Relaxed crystal structures

CsSO2F (Pnma), relaxed in r2SCAN:
{"group": "Pnma", "cell": {"a": 7.879, "b": 6.734, "c": 7.951}, "sites": [["Cs", "4c", 0.1418, 0.25, 0.1116], ["S", "4c", 0.0651, 0.25, 0.6322], ["O", "8d", 0.0964, 0.0695, 0.7316], ["F", "4c", 0.2501, 0.25, 0.5081]]}

CsAg3S2 (R-3m), relaxed in r2SCAN:
{"group": "R-3m", "cell": {"a": 7.235, "c": 13.589}, "sites": [["Cs", "3a", 0, 0, 0], ["Ag", "9e", 0.5, 0, 0], ["S", "6c", 0, 0, 0.2532]]}

Cs3Nb4S8 (P-6), relaxed in r2SCAN:
{"group": "P-6", "cell": {"a": 6.891, "c": 8.685}, "sites": [["Cs", "3j", 0.2985, 0.9898, 0], ["Nb", "1d", "1/3", "2/3", 0.5], ["Nb", "3k", 0.333, 0.1581, 0.5], ["S", "2g", 0, 0, 0.3235], ["S", "6l", 0.5133, 0.0008, 0.3256]]}

CsPd6S3 (Cmmm), relaxed in r2SCAN:
{"group": "Cmmm", "cell": {"a": 11.981, "b": 18.054, "c": 4.031}, "sites": [["Cs", "4g", 0.3146, 0, 0], ["S", "8q", 0.1646, 0.1272, 0.5], ["S", "4j", 0, 0.6229, 0.5], ["Pd", "4j", 0, 0.1972, 0.5], ["Pd", "8q", 0.3324, 0.1945, 0.5], ["Pd", "8p", 0.1651, 0.1914, 0], ["Pd", "4i", 0, 0.6877, 0]]}

CsRh3SnS2 (R-3m), relaxed in r2SCAN:
{"group": "R-3m", "cell": {"a": 5.461, "c": 21.174}, "sites": [["Sn", "3a", 0, 0, 0], ["Cs", "3b", 0, 0, 0.5], ["Rh", "9e", 0.5, 0, 0], ["S", "6c", 0, 0, 0.2534]]}

CsCo4S4I (Cmmm), relaxed in r2SCAN:
{"group": "Cmmm", "cell": {"a": 5.162, "b": 16.997, "c": 5.161}, "sites": [["Cs", "2a", 0, 0, 0], ["I", "2c", 0.5, 0, 0.5], ["Co", "8m", 0.25, 0.25, 0.2498], ["S", "4i", 0, 0.6812, 0], ["S", "4j", 0, 0.1815, 0.5]]}

CsFe4S4I (Cmmm), relaxed in r2SCAN:
{"group": "Cmmm", "cell": {"a": 5.317, "b": 17.649, "c": 5.511}, "sites": [["Cs", "2a", 0, 0, 0], ["I", "2c", 0.5, 0, 0.5], ["Fe", "8m", 0.25, 0.25, 0.2506], ["S", "4i", 0, 0.6783, 0], ["S", "4j", 0, 0.1784, 0.5]]}

CsZr2XeS4 (P2/m), relaxed in r2SCAN:
{"group": "P2/m", "cell": {"a": 6.44, "b": 3.766, "c": 9.167, "beta": 104.36}, "sites": [["Zr", "1a", 0, 0, 0], ["Zr", "1e", 0.5, 0.5, 0], ["Cs", "1f", 0, 0.5, 0.5], ["Xe", "1g", 0.5, 0, 0.5], ["S", "2m", 0.726, 0, 0.1666], ["S", "2n", 0.222, 0.5, 0.1628]]}

Cs2Zr5Xe3S10 (C2/m), relaxed in r2SCAN:
{"group": "C2/m", "cell": {"a": 6.461, "b": 18.734, "c": 9.366, "beta": 103.73}, "sites": [["Zr", "2a", 0, 0, 0], ["Zr", "4g", 0, 0.2001, 0], ["Zr", "4g", 0, 0.3999, 0], ["Cs", "4h", 0, 0.1047, 0.5], ["Xe", "4h", 0, 0.3004, 0.5], ["Xe", "2d", 0, 0.5, 0.5], ["S", "4i", 0.7243, 0, 0.1628], ["S", "8j", 0.7221, 0.1993, 0.1595], ["S", "8j", 0.7203, 0.4, 0.1595]]}

Cs2Sn5Xe3S10 (C2/m), relaxed in r2SCAN:
{"group": "C2/m", "cell": {"a": 6.56, "b": 19.409, "c": 9.573, "beta": 104.68}, "sites": [["Sn", "2a", 0, 0, 0], ["Sn", "4g", 0, 0.1998, 0], ["Sn", "4g", 0, 0.4002, 0], ["Cs", "4h", 0, 0.106, 0.5], ["Xe", "4h", 0, 0.2989, 0.5], ["Xe", "2d", 0, 0.5, 0.5], ["S", "4i", 0.6937, 0, 0.1627], ["S", "8j", 0.724, 0.1987, 0.1527], ["S", "8j", 0.7356, 0.3891, 0.1582]]}

CsCu4S4I (Cmmm), relaxed in r2SCAN:
{"group": "Cmmm", "cell": {"a": 5.39, "b": 16.187, "c": 5.416}, "sites": [["Cs", "2a", 0, 0, 0], ["I", "2c", 0.5, 0, 0.5], ["Cu", "8m", 0.25, 0.25, 0.2468], ["S", "4i", 0, 0.6704, 0], ["S", "4j", 0, 0.173, 0.5]]}

Cs2Sn5Xe3S10 (P-1), relaxed in r2SCAN:
{"group": "P-1", "cell": {"a": 6.59, "b": 9.91, "c": 10.24, "alpha": 72.92, "beta": 71.27, "gamma": 70.91}, "sites": [["Cs", "2i", 0.3956, 0.5016, 0.7108], ["Sn", "1a", 0, 0, 0], ["Sn", "2i", 0.1977, 0.0055, 0.5962], ["Sn", "2i", 0.3993, 0.0042, 0.1972], ["Xe", "1g", 0, 0.5, 0.5], ["Xe", "2i", 0.1932, 0.5159, 0.0982], ["S", "2i", 0.0678, 0.1565, 0.3667], ["S", "2i", 0.1371, 0.8409, 0.2541], ["S", "2i", 0.3084, 0.1638, 0.9627], ["S", "2i", 0.3516, 0.8423, 0.8054], ["S", "2i", 0.4765, 0.1551, 0.5688]]}
